Relaxed crystal structures

RbPrSe2 (R-3m), relaxed in r2SCAN+rVV10:
{"group": "R-3m", "cell": {"a": 4.375, "c": 23.772}, "sites": [["Rb", "3a", 0, 0, 0], ["Pr", "3b", 0, 0, 0.5], ["Se", "6c", 0, 0, 0.235]]}

LiAcTe2 (R-3m), relaxed in r2SCAN+rVV10:
{"group": "R-3m", "cell": {"a": 4.673, "c": 21.403}, "sites": [["Li", "3a", 0, 0, 0], ["Ac", "3b", 0, 0, 0.5], ["Te", "6c", 0, 0, 0.2568]]}

NaAcPo2 (R-3m), relaxed in r2SCAN+rVV10:
{"group": "R-3m", "cell": {"a": 4.834, "c": 22.822}, "sites": [["Na", "3a", 0, 0, 0], ["Ac", "3b", 0, 0, 0.5], ["Po", "6c", 0, 0, 0.2523]]}

LiAcTe2 (P3m1), relaxed in r2SCAN+rVV10:
{"group": "P3m1", "cell": {"a": 4.736, "c": 7.617}, "sites": [["Ac", "1a", 0, 0, 0], ["Te", "1b", "1/3", "2/3", 0.2323], ["Te", "1c", "2/3", "1/3", 0.7339], ["Li", "1b", "1/3", "2/3", 0.5894]]}

NaLaTe2 (I41/amd), relaxed in r2SCAN+rVV10:
{"group": "I4_1/amd", "origin": 1, "cell": {"a": 6.449, "c": 13.152}, "sites": [["La", "4a", 0, 0, 0], ["Na", "4b", 0, 0, 0.5], ["Te", "8e", 0, 0, 0.2439]]}
